Relaxed structures: I41/amd TiO2(112) on P4/nmm BiOF(001)

1 cell of TiO2(112) on 2 of BiOF(001), with [11-1] along [110]; the film is strained by −1.5% and −3.4% in the plane and +2.7% along its normal. The learned potential PET-MAD placed the film on the substrate, for up to three pairs of terminations. DFT then relaxed up to 6 Å on each side of the interface, with the rest of the substrate held and the rest of the film rigid, and the same atoms of each slab alone.

The strained slab of I41/amd TiO2(112) alone (32 O and 16 Ti atoms), relaxed in r2SCAN+rVV10:
48
Lattice="3.7289 3.7289 0 -3.7289 3.7289 0 0 0 32" pbc="T T F"
O 1.277 2.096 6.685
O 0.227 6.872 6.682
Ti 0.251 1.003 7.677
Ti -0.861 5.843 7.677
O 2.615 3.493 8.758
O -2.096 4.475 8.752
O -0.705 2.201 8.928
O 0.339 4.886 8.928
Ti -0.852 3.819 10.023
Ti 1.955 4.74 10.023
O -2.035 2.588 11.032
O 0.725 3.555 11.031
O 3.125 4.045 11.404
O -1.55 4.989 11.399
Ti 1.886 2.911 12.406
Ti -2.681 3.749 12.407
O 0.777 1.644 13.422
O -0.214 6.357 13.415
O -1.546 3.06 13.79
O 1.192 4.046 13.784
Ti 0.08 2.781 14.803
Ti 0.918 5.672 14.803
O -1.182 1.66 15.811
O -0.192 4.405 15.819
O 1.214 2.092 16.186
O 0.224 6.807 16.18
Ti -0.05 0.975 17.199
Ti -0.888 5.542 17.2
O 2.569 3.437 18.216
O -2.15 4.42 18.208
O -0.744 2.11 18.577
O 0.246 4.853 18.583
Ti -1.018 3.736 19.596
Ti 1.873 4.574 19.597
O -2.141 2.498 20.601
O 0.636 3.448 20.598
O 3.038 3.931 20.965
O -1.66 4.9 20.963
Ti 1.819 2.743 21.974
Ti -2.849 3.681 21.974
O 0.717 1.562 23.051
O -0.301 6.308 23.051
O -1.615 3.033 23.266
O 1.168 3.977 23.263
Ti -0.214 2.772 24.318
Ti 0.91 5.376 24.317
O -1.227 1.674 25.321
O -0.19 4.364 25.32
